Relaxed structures from a DFT study of an O vacancy in amorphous In-Ga-Zn oxide (In:Ga:Zn = 1:3:6)

They can include metastable forms and reference structures, such as a clean host or a free molecule. Learned potentials proposed many of the starting structures, and made any amorphous part.

A periodic cell (Ga21In7O83Zn42, charge +2), relaxed in r2SCAN:
153
Lattice="12.3828 0 0 0 12.3828 0 0 0 12.3828" pbc="T T T"
Zn 2.427 7.219 0.013
O 12.321 1.097 0.112
Zn 0.222 4.615 0.188
O 10.763 3.828 0.29
O 3.993 3.039 0.376
O 2.897 5.353 0.434
O 11.547 10.085 0.407
O 9.663 0.351 0.46
O 0.67 7.654 0.693
Ga 7.538 10.08 0.682
Ga 5.072 1.614 0.786
Ga 0.913 9.528 0.78
O 9.647 6.507 0.943
Zn 10.319 8.389 1.021
O 6.85 1.953 1.116
Zn 4.697 6.043 1.127
Zn 11.199 11.853 1.135
O 2.388 0.043 1.193
Zn 7.312 3.8 1.199
Ga 5.113 8.9 1.298
Ga 1.052 1.189 1.639
O 3.702 7.753 1.552
Zn 8.118 0.45 1.678
Zn 2.84 3.96 1.8
Zn 10.416 4.869 1.944
Zn 7.953 6.451 1.99
O 6.665 8.077 1.961
O 6.105 5.182 2.079
O 12.371 5.169 2.114
O 7.704 10.985 2.254
Ga 0.297 6.991 2.385
O 8.682 4.329 2.504
O 1.536 9.703 2.463
O 12.217 0.152 2.638
O 4.611 1.211 2.568
O 1.647 2.651 2.615
Zn 3.645 11.839 2.611
O 4.606 10.133 2.658
O 11.155 7.984 2.839
Zn 3.056 8.724 3.237
O 8.348 1.364 3.447
Zn 6.385 1.544 3.496
O 10.957 2.758 3.501
Zn 0.971 11.203 3.494
Zn 0.212 3.731 3.625
O 3.519 4.531 3.578
Zn 6.311 10.697 3.555
Ga 9.15 2.999 3.712
Ga 5.405 4.748 3.719
O 1.509 7.134 3.742
Zn 3.571 2.33 3.827
O 8.431 7.008 3.889
Zn 6.608 7.771 3.898
O 2.572 11.99 4.23
Zn 11.395 1.028 4.26
Ga 10.15 7.584 4.335
O 5.654 3.097 4.414
O 6.401 12.312 4.649
Zn 2.232 5.578 4.699
O 5.999 6.079 4.859
Zn 0.927 8.633 4.867
O 6.506 9.329 4.968
O 0.237 10.367 5.035
O 10.166 12.117 4.951
Zn 8.284 12.289 5.104
O 3.067 8.844 5.23
O 8.552 3.643 5.28
O 0.72 4.498 5.34
O 10.428 6.07 5.33
O 0.529 1.444 5.458
O 10.011 9.014 5.536
Ga 10.948 10.643 5.624
Ga 2.104 0.544 5.698
O 3.668 1.626 5.669
In 8.259 5.681 5.658
Zn 4.788 9.445 5.884
Zn 5.22 0.299 6.121
Zn 8.124 9.242 6.138
Zn 5.074 2.937 6.272
Zn 4.843 6.238 6.369
O 2.896 6.096 6.49
Zn 0.381 2.925 6.597
O 0.388 7.846 6.613
In 11.993 5.776 6.73
O 8.287 11.091 6.849
Zn 8.185 2.709 6.89
O 7.799 7.454 6.946
O 5.091 10.978 7.042
O 6.457 1.738 7.065
In 2.45 8.05 7.175
O 4.633 4.449 7.341
O 4.81 7.969 7.345
O 1.968 0.033 7.519
O 7.812 4.685 7.541
O 11.223 10.662 7.492
Zn 11.155 8.635 7.59
O 9.456 1.475 7.779
O 11.479 3.801 7.75
Ga 2.839 4.792 7.999
O 1.939 3.095 8.057
O 10.723 6.762 8.134
Zn 6.79 10.923 8.085
Zn 9.658 11.896 8.067
Ga 6.479 7.803 8.191
Zn 0.64 11.066 8.201
Zn 3.666 11.253 8.297
O 4.292 0.907 8.446
O 1.199 5.689 8.423
O 2.192 9.739 8.371
Ga 2.606 1.478 8.604
Zn 6.165 4.49 8.581
Zn 9.091 5.782 8.554
Ga 5.994 1.396 8.869
Ga 10.261 2.651 8.908
O 7.137 9.251 9.124
O 5.968 6.364 9.276
In 0.339 4.159 9.559
O 6.694 12.217 9.557
O 6.247 2.96 9.748
O 9.489 4.163 9.694
Zn 11.723 7.1 9.815
O 11.057 8.854 9.792
O 11.777 2.277 9.901
O 3.643 4.774 9.872
O 9.577 11.143 9.985
O 0.202 11.717 10.007
In 8.931 9 10.207
Zn 2.841 9.32 10.199
O 4.142 10.824 10.178
Ga 4.404 6.44 10.319
O 8.726 6.864 10.277
O 2.216 1.158 10.39
O 2.934 7.473 10.526
O 9.181 1.727 10.645
Zn 7.908 3.177 10.62
Ga 0.401 1.013 10.701
Zn 11.424 10.468 10.796
O 11.859 5.636 10.934
Ga 8.785 0.006 11.088
Zn 7.083 6.331 11.13
Ga 5.779 11.35 11.061
O 1.327 3.609 11.364
Ga 3.099 3.988 11.463
In 9.795 5.348 11.503
In 2.89 11.938 11.616
O 5.388 6.643 11.842
O 2.001 10.041 11.804
O 7.779 4.641 11.899
O 4.808 0.265 11.996
O 7.41 11.65 11.981
Zn 10.469 2.05 12.211
O 8.903 9.146 12.308
O 5.84 9.753 12.251

A periodic cell (Ga21In7O83Zn42, charge +2), relaxed in HSE06:
153
Lattice="12.3828 0 0 0 12.3828 0 0 0 12.3828" pbc="T T T"
Zn 2.445 7.221 0.026
O 12.322 1.086 0.1
Zn 0.207 4.613 0.181
O 10.755 3.827 0.287
O 3.994 3.042 0.367
O 2.921 5.36 0.445
O 11.541 10.084 0.405
O 9.668 0.347 0.464
O 0.684 7.661 0.694
Ga 7.551 10.118 0.656
Ga 5.056 1.618 0.804
Ga 0.908 9.532 0.768
O 9.628 6.503 0.928
Zn 10.302 8.384 1.019
Zn 4.721 6.07 1.129
Zn 11.202 11.85 1.141
O 2.387 0.052 1.192
O 6.825 1.951 1.179
Zn 7.31 3.797 1.2
Ga 5.136 8.914 1.312
O 3.719 7.774 1.544
Ga 1.048 1.193 1.63
Zn 8.139 0.458 1.696
Zn 2.846 3.955 1.798
Zn 10.407 4.875 1.93
Zn 7.951 6.442 2.008
O 6.645 8.046 1.986
O 6.096 5.165 2.087
O 12.361 5.179 2.107
O 7.72 10.981 2.242
Ga 0.296 6.994 2.378
O 1.541 9.715 2.44
O 8.684 4.322 2.504
O 12.223 0.159 2.634
O 4.586 1.221 2.577
O 1.619 2.667 2.583
Zn 3.632 11.85 2.628
O 4.614 10.148 2.656
O 11.142 7.961 2.835
Zn 3.054 8.742 3.223
O 8.357 1.373 3.461
Zn 6.386 1.553 3.486
O 10.951 2.767 3.532
Zn 6.326 10.69 3.544
Zn 0.967 11.2 3.491
Zn 0.206 3.738 3.613
O 3.517 4.519 3.587
Ga 9.15 3.009 3.724
Ga 5.402 4.743 3.725
O 1.51 7.134 3.728
Zn 3.599 2.357 3.85
O 8.429 6.99 3.905
Zn 6.605 7.753 3.919
Zn 11.405 1.032 4.267
Ga 10.145 7.574 4.336
O 2.566 11.964 4.252
O 5.644 3.096 4.421
O 6.41 12.312 4.629
Zn 2.231 5.589 4.708
O 5.984 6.068 4.865
Zn 0.933 8.62 4.869
O 6.507 9.329 4.962
O 0.211 10.337 5
O 10.174 12.114 4.951
Zn 8.291 12.293 5.099
O 3.075 8.835 5.226
O 8.54 3.653 5.285
O 0.715 4.511 5.337
O 10.428 6.076 5.346
O 0.541 1.445 5.468
O 10.004 9.01 5.521
Ga 10.941 10.633 5.611
Ga 2.108 0.542 5.7
O 3.672 1.611 5.673
In 8.269 5.68 5.671
Zn 4.796 9.447 5.89
Zn 5.236 0.288 6.104
Zn 8.124 9.24 6.128
Zn 5.066 2.927 6.284
Zn 4.837 6.234 6.378
O 2.891 6.103 6.51
Zn 0.41 2.939 6.595
O 0.404 7.832 6.616
In 11.998 5.771 6.732
O 8.287 11.089 6.849
Zn 8.181 2.717 6.901
O 7.792 7.449 6.934
O 5.092 10.982 7.046
O 6.452 1.732 7.067
In 2.461 8.062 7.158
O 4.624 4.447 7.343
O 4.819 7.968 7.344
O 1.972 0.033 7.518
O 7.814 4.693 7.545
O 11.227 10.647 7.471
Zn 11.16 8.626 7.575
O 9.463 1.484 7.785
O 11.494 3.798 7.757
Ga 2.838 4.794 8.015
O 1.951 3.093 8.063
O 10.73 6.755 8.121
Zn 6.794 10.918 8.091
Zn 9.665 11.889 8.063
Ga 6.485 7.797 8.185
Zn 0.643 11.066 8.191
Zn 3.677 11.262 8.31
O 1.194 5.672 8.431
O 2.2 9.73 8.362
O 4.281 0.917 8.466
Ga 2.596 1.472 8.611
Zn 6.157 4.493 8.576
Zn 9.102 5.774 8.564
Ga 5.985 1.392 8.866
Ga 10.284 2.658 8.896
O 7.157 9.235 9.111
O 5.967 6.369 9.274
In 0.342 4.159 9.568
O 6.667 12.212 9.553
O 6.262 2.955 9.729
O 9.497 4.153 9.692
Zn 11.717 7.089 9.799
O 11.038 8.841 9.788
O 11.781 2.289 9.914
O 3.649 4.794 9.879
O 9.558 11.132 9.985
O 0.133 11.727 9.965
In 8.929 8.988 10.207
Zn 2.825 9.334 10.202
O 4.136 10.832 10.197
Ga 4.412 6.455 10.324
O 8.735 6.856 10.28
O 2.19 1.122 10.384
O 2.954 7.492 10.542
Zn 7.922 3.165 10.599
Ga 0.382 0.991 10.688
O 9.191 1.717 10.651
Zn 11.415 10.451 10.79
O 11.839 5.63 10.927
Ga 8.805 0.001 11.098
Zn 7.091 6.304 11.123
Ga 5.772 11.369 11.066
O 1.341 3.635 11.36
Ga 3.107 4.014 11.471
In 9.79 5.335 11.502
In 2.895 11.947 11.63
O 5.403 6.643 11.836
O 1.95 10.084 11.774
O 7.786 4.618 11.893
O 4.803 0.273 12.01
O 7.406 11.678 11.971
Zn 10.486 2.046 12.195
O 8.896 9.155 12.297
O 5.852 9.771 12.265

A periodic cell (Ga21In7O83Zn42, charge +2), relaxed in r2SCAN:
153
Lattice="12.3828 0 0 0 12.3828 0 0 0 12.3828" pbc="T T T"
O 0.021 1.165 0.1
O 9.719 0.476 0.288
O 10.802 3.887 0.274
Zn 0.292 4.485 0.262
O 2.688 5.338 0.282
O 3.917 3.044 0.381
O 11.694 10.155 0.423
O 6.891 2.162 0.605
Ga 5.096 1.657 0.686
O 0.699 7.726 0.729
Ga 1.083 9.555 0.781
Ga 7.626 10.085 0.755
O 9.782 6.594 0.938
Zn 10.495 8.479 1.005
Zn 11.229 11.956 1.013
O 2.464 0.094 1.089
Zn 4.472 6.091 1.08
Zn 7.256 3.97 1.27
Ga 5.212 8.905 1.374
Zn 8.131 0.548 1.492
Ga 1.118 1.197 1.623
Zn 2.878 4.028 1.834
O 3.884 7.764 1.796
Zn 10.491 4.928 1.951
O 6.008 5.261 2.021
Zn 8.099 6.593 2.001
O 6.884 8.216 1.956
O 0.062 5.175 2.148
O 7.812 11.114 2.25
O 4.818 1.098 2.441
Ga 0.363 7.011 2.403
O 1.767 9.839 2.43
Zn 3.673 11.711 2.422
O 8.707 4.516 2.48
O 12.209 0.208 2.585
O 1.741 2.639 2.641
O 4.768 10.189 2.712
O 11.222 8.01 2.874
O 8.251 1.589 3.136
Zn 3.107 8.655 3.319
O 3.478 4.978 3.403
Zn 0.978 11.258 3.406
O 10.936 2.847 3.519
Zn 6.393 1.61 3.591
Ga 9.122 3.111 3.642
Zn 6.443 10.792 3.566
Zn 3.495 1.874 3.709
Zn 0.265 3.722 3.658
Ga 5.312 4.844 3.666
O 1.494 7.251 3.805
O 8.494 7.063 3.948
Zn 6.659 7.788 3.893
O 2.541 12.319 3.977
Zn 11.377 1.08 4.202
O 5.38 3.124 4.287
Ga 10.227 7.6 4.371
O 6.516 0.008 4.731
Zn 2.24 5.671 4.728
O 6.034 6.091 4.862
O 10.163 12.158 4.939
Zn 0.979 8.735 4.958
O 6.614 9.366 4.959
O 0.329 10.504 5.024
O 8.378 3.654 5.2
O 0.773 4.522 5.338
O 3.106 8.923 5.297
Zn 8.316 12.204 5.259
O 0.515 1.44 5.411
O 10.454 6.073 5.37
O 10.122 9.05 5.572
Ga 11.023 10.716 5.627
Ga 2.073 0.518 5.665
O 3.705 1.516 5.687
In 8.279 5.692 5.685
Zn 4.892 9.421 5.87
Zn 5.263 0.299 6.196
Zn 4.987 2.957 6.194
Zn 8.203 9.196 6.156
Zn 4.867 6.211 6.387
Zn 0.418 2.906 6.587
O 2.913 6.107 6.557
In 12.031 5.759 6.749
O 0.457 7.881 6.66
Zn 8.199 2.706 6.846
O 8.366 11.033 6.913
O 7.846 7.43 6.994
O 5.196 10.942 7.049
O 6.437 1.818 7.064
In 2.524 8.063 7.246
O 4.671 4.439 7.345
O 4.877 7.968 7.335
O 11.31 10.72 7.49
O 2.001 12.376 7.461
O 7.958 4.642 7.629
Zn 11.214 8.684 7.577
O 11.459 3.717 7.67
O 9.431 1.478 7.762
O 2.022 3.018 7.895
Ga 2.81 4.733 8.005
O 10.779 6.826 8.142
Zn 6.848 10.904 8.135
Zn 9.739 11.913 8.079
Ga 6.51 7.784 8.232
Zn 0.718 11.073 8.26
Zn 3.747 11.171 8.292
O 4.357 0.787 8.439
O 1.135 5.561 8.412
O 2.271 9.758 8.426
Ga 2.69 1.447 8.498
Zn 6.236 4.447 8.568
Zn 9.167 5.824 8.598
Ga 6.027 1.396 8.863
Ga 10.129 2.661 8.965
O 7.168 9.237 9.168
O 5.956 6.324 9.276
In 0.045 4.217 9.586
O 6.811 12.249 9.58
O 10.093 4.404 9.73
O 6.17 2.951 9.774
Zn 11.688 7.157 9.825
O 11.07 8.931 9.807
O 3.592 4.694 9.854
O 11.635 2.205 9.982
O 9.636 11.216 9.974
O 0.34 11.763 10.064
In 8.966 9.046 10.248
O 4.268 10.753 10.176
O 2.313 1.221 10.309
Ga 4.348 6.356 10.3
O 8.726 6.9 10.305
O 2.825 7.372 10.255
Zn 2.994 9.249 10.257
O 9.014 1.892 10.541
Ga 0.508 1.115 10.69
Zn 11.488 10.542 10.81
Ga 8.745 0.096 10.969
O 12.21 5.893 11.089
Zn 7.028 6.327 11.114
Ga 5.851 11.336 11.1
Zn 7.463 2.904 11.16
O 1.215 3.495 11.265
Ga 2.993 3.879 11.408
In 2.932 11.951 11.498
In 9.79 5.412 11.555
Zn 1.644 6.762 11.713
O 5.302 6.634 11.815
O 2.108 10.049 11.765
O 4.841 0.318 11.877
O 7.805 4.695 11.879
Zn 10.539 2.14 12.001
O 7.475 11.692 12.008
O 9.027 9.235 12.334
O 5.922 9.775 12.312

A periodic cell (Ga21In7O83Zn42, charge +2), relaxed in HSE06:
153
Lattice="12.3828 0 0 0 12.3828 0 0 0 12.3828" pbc="T T T"
O 0.036 1.15 0.095
Zn 0.281 4.493 0.25
O 9.73 0.48 0.284
O 10.797 3.889 0.266
O 2.691 5.345 0.292
O 3.898 3.041 0.373
O 11.685 10.159 0.422
O 6.881 2.177 0.597
Ga 5.093 1.676 0.689
O 0.699 7.738 0.732
Ga 7.649 10.137 0.722
Ga 1.076 9.566 0.772
O 9.806 6.597 0.916
Zn 10.505 8.485 0.995
Zn 11.236 11.964 1.023
O 2.47 0.089 1.097
Zn 4.483 6.109 1.069
Zn 7.252 3.988 1.269
Ga 5.249 8.909 1.386
Zn 8.145 0.572 1.491
Ga 1.128 1.193 1.62
Zn 2.875 4.034 1.837
O 3.906 7.782 1.785
Zn 10.497 4.923 1.938
O 5.933 5.185 2.016
Zn 8.162 6.628 2.018
O 6.881 8.17 1.982
O 0.065 5.178 2.144
O 7.835 11.121 2.235
O 4.819 1.116 2.44
Ga 0.359 7.011 2.398
O 1.762 9.846 2.414
Zn 3.694 11.729 2.434
O 8.706 4.541 2.479
O 12.22 0.214 2.587
O 1.734 2.637 2.631
O 4.789 10.201 2.701
O 11.21 7.985 2.879
O 8.237 1.632 3.113
Zn 3.098 8.659 3.294
O 3.449 4.939 3.441
Zn 0.993 11.263 3.406
O 10.926 2.857 3.525
Zn 6.392 1.612 3.604
Ga 9.117 3.134 3.641
Zn 6.469 10.781 3.553
Zn 3.502 1.882 3.718
Zn 0.263 3.721 3.656
Ga 5.282 4.824 3.676
O 1.495 7.254 3.792
Zn 6.651 7.759 3.91
O 8.5 7.055 3.974
O 2.547 12.322 3.987
Zn 11.38 1.087 4.205
O 5.374 3.115 4.309
Ga 10.231 7.59 4.386
O 6.535 0 4.723
Zn 2.224 5.682 4.745
O 6.017 6.071 4.859
O 6.617 9.357 4.949
O 10.166 12.155 4.938
Zn 0.981 8.728 4.957
O 0.313 10.486 4.997
O 8.391 3.664 5.208
O 0.754 4.53 5.343
O 3.114 8.917 5.286
Zn 8.322 12.186 5.288
O 0.52 1.447 5.416
O 10.456 6.076 5.396
O 10.124 9.046 5.567
Ga 11.021 10.711 5.614
Ga 2.076 0.529 5.666
O 3.71 1.501 5.692
In 8.288 5.688 5.696
Zn 4.901 9.425 5.873
Zn 8.203 9.184 6.144
Zn 5.277 0.29 6.185
Zn 4.976 2.946 6.213
Zn 4.86 6.206 6.39
Zn 0.438 2.916 6.597
O 2.907 6.115 6.577
O 0.47 7.871 6.66
In 12.035 5.751 6.761
Zn 8.194 2.713 6.858
O 8.368 11.018 6.922
O 7.838 7.42 6.984
O 6.434 1.807 7.069
O 5.197 10.943 7.053
In 2.535 8.077 7.22
O 4.662 4.439 7.349
O 4.884 7.966 7.329
O 11.312 10.708 7.47
O 2 12.377 7.454
O 7.957 4.647 7.631
Zn 11.216 8.674 7.558
O 11.469 3.702 7.695
O 9.437 1.483 7.768
O 2.045 3.009 7.891
Ga 2.81 4.731 8.016
O 10.787 6.816 8.135
Zn 6.851 10.895 8.146
Zn 9.749 11.904 8.081
Ga 6.512 7.775 8.225
Zn 0.72 11.073 8.241
Zn 3.762 11.175 8.308
O 1.128 5.533 8.412
O 2.283 9.753 8.409
O 4.346 0.789 8.457
Ga 2.68 1.434 8.504
Zn 6.228 4.447 8.568
Zn 9.177 5.812 8.607
Ga 6.018 1.39 8.864
Ga 10.15 2.66 8.961
O 7.179 9.217 9.158
O 5.951 6.329 9.272
In 0.044 4.219 9.602
O 6.785 12.241 9.578
O 10.104 4.4 9.74
O 6.179 2.944 9.763
Zn 11.67 7.153 9.821
O 11.041 8.92 9.8
O 3.593 4.713 9.862
O 11.634 2.212 10.01
O 9.61 11.208 9.973
O 0.258 11.764 10.014
In 8.957 9.033 10.247
O 4.262 10.758 10.2
O 2.282 1.172 10.302
Ga 4.348 6.374 10.3
O 8.735 6.892 10.307
O 2.831 7.386 10.273
Zn 2.961 9.267 10.255
O 9.016 1.891 10.537
Ga 0.485 1.076 10.68
Zn 11.466 10.524 10.805
Ga 8.764 0.104 10.973
O 12.216 5.902 11.086
Zn 7.029 6.319 11.106
Ga 5.848 11.352 11.105
Zn 7.46 2.899 11.159
O 1.223 3.512 11.257
Ga 2.992 3.904 11.416
In 2.947 11.96 11.519
In 9.779 5.401 11.555
Zn 1.647 6.765 11.72
O 2.053 10.092 11.736
O 5.309 6.648 11.804
O 4.843 0.321 11.897
O 7.808 4.695 11.874
Zn 10.556 2.141 11.981
O 7.476 11.724 11.998
O 9.022 9.237 12.322
O 5.949 9.79 12.324

A periodic cell (Ga21In7O83Zn42, charge +2), relaxed in r2SCAN:
153
Lattice="12.3828 0 0 0 12.3828 0 0 0 12.3828" pbc="T T T"
O 0.003 1.145 0.09
O 9.696 0.477 0.281
O 3.866 3.073 0.34
O 10.744 3.89 0.267
Zn 0.231 4.484 0.25
O 2.661 5.381 0.272
O 11.65 10.161 0.389
O 6.862 2.196 0.613
Ga 5.063 1.721 0.696
O 0.63 7.723 0.693
Ga 7.6 10.099 0.741
Ga 1.032 9.553 0.768
O 9.785 6.609 0.918
Zn 4.438 6.121 1.028
Zn 10.5 8.491 0.971
Zn 11.205 11.956 1.014
O 2.442 0.085 1.144
Zn 7.218 4.022 1.269
Ga 5.177 8.938 1.369
Zn 8.107 0.561 1.483
Ga 1.087 1.194 1.628
Zn 2.784 4.059 1.767
Zn 10.455 4.927 1.95
O 3.899 7.759 1.857
O 6.855 8.23 1.944
O 5.855 5.197 1.997
Zn 8.148 6.692 1.992
O 0.027 5.181 2.124
O 7.773 11.126 2.24
Ga 0.344 7.016 2.386
O 4.735 1.29 2.488
O 8.655 4.558 2.488
O 1.622 9.735 2.456
Zn 3.715 11.891 2.537
O 12.191 0.189 2.587
O 1.655 2.673 2.592
O 4.713 10.247 2.678
O 11.198 8.004 2.871
O 8.239 1.594 3.129
Zn 3.095 8.738 3.314
Zn 0.972 11.238 3.419
O 10.897 2.847 3.465
Zn 6.385 1.618 3.586
Ga 9.091 3.129 3.628
Zn 0.222 3.717 3.642
O 3.418 4.581 3.558
Zn 6.407 10.79 3.554
Ga 5.293 4.832 3.682
Zn 3.563 2.337 3.767
O 1.502 7.18 3.78
O 8.451 7.095 3.946
Zn 6.6 7.798 3.878
O 2.547 12.147 4.079
Zn 11.346 1.084 4.178
O 5.562 3.177 4.394
Ga 10.195 7.618 4.367
O 6.472 0.013 4.711
Zn 2.196 5.62 4.734
O 5.957 6.132 4.835
Zn 0.932 8.688 4.894
O 6.552 9.376 4.946
O 10.123 12.179 4.936
O 0.242 10.434 4.982
O 8.435 3.676 5.219
O 0.705 4.511 5.336
O 3.064 8.924 5.285
Zn 8.275 12.222 5.25
O 0.503 1.473 5.364
O 10.416 6.086 5.355
Ga 2.084 0.581 5.622
O 3.682 1.624 5.629
O 10.056 9.057 5.571
Ga 10.968 10.717 5.602
In 8.254 5.708 5.678
Zn 4.834 9.455 5.87
Zn 8.143 9.212 6.139
Zn 5.21 0.335 6.163
Zn 5.025 2.985 6.256
Zn 4.821 6.24 6.385
O 2.866 6.117 6.545
Zn 0.37 2.9 6.581
O 0.409 7.877 6.63
In 11.987 5.762 6.737
Zn 8.187 2.72 6.845
O 8.316 11.049 6.9
O 7.789 7.441 6.97
O 5.146 10.983 7.036
O 6.439 1.805 7.071
In 2.467 8.086 7.218
O 4.826 7.993 7.334
O 1.973 0.045 7.431
O 4.636 4.477 7.359
Zn 11.172 8.693 7.547
O 11.267 10.731 7.465
O 7.905 4.656 7.619
O 11.423 3.713 7.675
O 9.405 1.481 7.765
O 1.968 3.047 7.921
Ga 2.766 4.761 7.999
O 10.725 6.831 8.116
Zn 6.801 10.929 8.124
Zn 9.704 11.915 8.062
Ga 6.466 7.807 8.216
Zn 0.683 11.107 8.198
Zn 3.704 11.215 8.286
O 4.321 0.841 8.402
O 1.086 5.589 8.408
O 2.232 9.79 8.396
Ga 2.643 1.471 8.506
Zn 6.198 4.475 8.588
Zn 9.122 5.826 8.589
Ga 5.997 1.411 8.865
Ga 10.09 2.659 8.976
O 7.13 9.256 9.149
O 5.919 6.355 9.27
In 0.013 4.218 9.572
O 6.758 12.259 9.585
O 10.041 4.406 9.72
O 6.133 2.967 9.778
O 3.555 4.747 9.843
Zn 11.642 7.158 9.791
O 11.028 8.933 9.78
O 11.594 2.214 10.006
O 9.593 11.222 9.961
O 0.28 11.768 10.008
O 2.772 7.414 10.245
In 8.927 9.057 10.233
Zn 2.922 9.3 10.234
O 4.214 10.804 10.181
O 2.274 1.216 10.317
Ga 4.305 6.416 10.28
O 8.691 6.912 10.291
O 8.97 1.9 10.541
Ga 0.465 1.092 10.675
Zn 11.451 10.544 10.777
Ga 8.717 0.104 10.965
O 12.151 5.895 11.067
Zn 6.991 6.365 11.105
Ga 5.81 11.362 11.109
Zn 7.429 2.925 11.166
O 1.182 3.529 11.257
Ga 2.957 3.916 11.379
In 9.752 5.421 11.54
In 2.91 11.976 11.552
Zn 1.575 6.771 11.673
O 5.265 6.711 11.791
O 2.064 10.076 11.77
O 4.82 0.33 11.94
O 7.757 4.728 11.873
Zn 10.518 2.137 11.997
O 7.446 11.71 12.006
O 8.988 9.229 12.323
O 5.891 9.79 12.3

A periodic cell (Ga21In7O83Zn42, charge +2), relaxed in HSE06:
153
Lattice="12.3828 0 0 0 12.3828 0 0 0 12.3828" pbc="T T T"
O 0.008 1.127 0.079
Zn 0.222 4.49 0.242
O 9.704 0.479 0.282
O 3.851 3.065 0.327
O 10.74 3.892 0.261
O 2.663 5.383 0.285
O 11.641 10.161 0.388
O 6.849 2.207 0.604
Ga 5.058 1.734 0.702
O 0.633 7.734 0.697
Ga 7.617 10.14 0.714
Ga 1.025 9.561 0.758
O 9.789 6.612 0.899
Zn 4.447 6.146 1.024
Zn 10.501 8.493 0.963
Zn 11.209 11.957 1.023
O 2.443 0.09 1.15
Zn 7.212 4.032 1.266
Ga 5.208 8.955 1.384
Zn 8.119 0.578 1.486
Ga 1.085 1.195 1.619
Zn 2.791 4.045 1.768
O 3.919 7.785 1.844
Zn 10.451 4.929 1.935
O 5.798 5.138 1.991
Zn 8.182 6.716 2.006
O 6.854 8.206 1.967
O 0.019 5.189 2.12
O 7.795 11.129 2.228
Ga 0.339 7.017 2.381
O 1.628 9.749 2.434
O 4.732 1.311 2.493
O 8.653 4.572 2.485
O 12.197 0.194 2.587
O 1.627 2.68 2.567
Zn 3.716 11.909 2.552
O 4.733 10.27 2.669
O 11.187 7.983 2.874
O 8.221 1.635 3.107
Zn 3.088 8.744 3.293
Zn 0.977 11.237 3.42
O 10.884 2.853 3.484
Zn 6.429 10.787 3.543
Zn 6.382 1.624 3.603
Ga 9.084 3.147 3.63
Zn 0.212 3.72 3.635
O 3.405 4.553 3.575
Ga 5.279 4.823 3.689
Zn 3.585 2.363 3.786
O 1.505 7.179 3.765
Zn 6.6 7.783 3.893
O 8.457 7.082 3.967
O 2.55 12.124 4.101
Zn 11.351 1.087 4.185
O 5.563 3.182 4.416
Ga 10.196 7.61 4.377
O 6.489 0.01 4.707
Zn 2.188 5.624 4.741
O 5.931 6.129 4.825
Zn 0.935 8.676 4.894
O 6.556 9.376 4.94
O 0.217 10.407 4.949
O 10.123 12.174 4.935
O 8.439 3.688 5.225
O 0.692 4.52 5.335
O 3.074 8.914 5.274
Zn 8.278 12.205 5.285
O 0.51 1.475 5.372
O 10.422 6.093 5.377
Ga 2.088 0.585 5.623
O 3.688 1.612 5.628
O 10.053 9.051 5.566
Ga 10.962 10.709 5.59
In 8.274 5.706 5.692
Zn 4.842 9.458 5.873
Zn 8.142 9.201 6.132
Zn 5.221 0.325 6.156
Zn 5.016 2.975 6.274
Zn 4.815 6.237 6.388
Zn 0.391 2.911 6.586
O 2.861 6.121 6.557
O 0.423 7.865 6.631
In 11.994 5.755 6.746
Zn 8.184 2.729 6.855
O 8.319 11.035 6.914
O 7.779 7.431 6.958
O 5.148 10.983 7.042
O 6.437 1.798 7.075
In 2.478 8.095 7.194
O 4.832 7.991 7.331
O 1.976 0.045 7.426
O 4.631 4.479 7.362
O 11.271 10.719 7.445
Zn 11.175 8.682 7.529
O 7.909 4.662 7.623
O 11.435 3.703 7.693
O 9.411 1.487 7.771
O 1.993 3.039 7.912
Ga 2.767 4.758 8.008
O 10.735 6.82 8.109
Zn 6.803 10.92 8.138
Zn 9.717 11.907 8.067
Ga 6.468 7.797 8.209
Zn 0.687 11.106 8.182
Zn 3.716 11.218 8.302
O 4.313 0.846 8.415
O 1.084 5.563 8.407
O 2.243 9.78 8.381
Ga 2.635 1.46 8.511
Zn 6.194 4.476 8.586
Zn 9.136 5.814 8.601
Ga 5.99 1.406 8.865
Ga 10.113 2.658 8.972
O 7.144 9.236 9.139
O 5.915 6.358 9.267
In 0.013 4.223 9.584
O 6.73 12.252 9.584
O 10.055 4.402 9.73
O 6.146 2.962 9.766
O 3.554 4.763 9.849
Zn 11.626 7.154 9.789
O 11 8.924 9.773
O 11.601 2.221 10.02
O 9.569 11.214 9.962
O 0.206 11.77 9.961
In 8.919 9.046 10.233
Zn 2.897 9.315 10.234
O 4.207 10.811 10.203
O 2.247 1.17 10.309
Ga 4.307 6.428 10.282
O 8.702 6.904 10.295
O 2.782 7.427 10.268
O 8.977 1.896 10.54
Ga 0.445 1.058 10.662
Zn 11.435 10.527 10.771
Ga 8.738 0.108 10.975
O 12.156 5.904 11.065
Zn 6.993 6.352 11.096
Ga 5.807 11.377 11.115
Zn 7.429 2.916 11.165
O 1.189 3.546 11.249
Ga 2.955 3.941 11.386
In 9.743 5.41 11.541
In 2.921 11.985 11.572
Zn 1.582 6.771 11.684
O 2.01 10.119 11.741
O 5.274 6.708 11.783
O 7.762 4.724 11.869
O 4.819 0.328 11.964
Zn 10.532 2.137 11.982
O 7.446 11.736 11.999
O 8.982 9.232 12.312
O 5.913 9.803 12.308
